Relaxed structures from a DFT study of gaseous InBrI; name: bromoiodoindium

They can include metastable forms and fragments. An ion may have rearranged or come apart. Learned potentials proposed many of the starting structures.

The neutral form of InBrI (1 Br, 1 I and 1 In atoms, doublet), relaxed in ωB97X-D3(BJ):
3
pbc="F F F"
In -0.683 -0.275 -0.439
Br -1.13 1.02 1.624
I 1.813 -0.744 -1.185

The cation of InBrI (1 Br, 1 I and 1 In atoms, charge +1, singlet), relaxed in ωB97X-D3(BJ):
3
pbc="F F F"
In -0.048 0.004 0.025
Br -2.071 0.103 1.187
I 2.119 -0.107 -1.213

The anion of InBrI (1 Br, 1 I and 1 In atoms, charge -1, singlet), relaxed in ωB97X-D3(BJ):
3
pbc="F F F"
In -0.942 -0.183 -0.733
Br -0.918 0.91 1.706
I 1.86 -0.727 -0.972
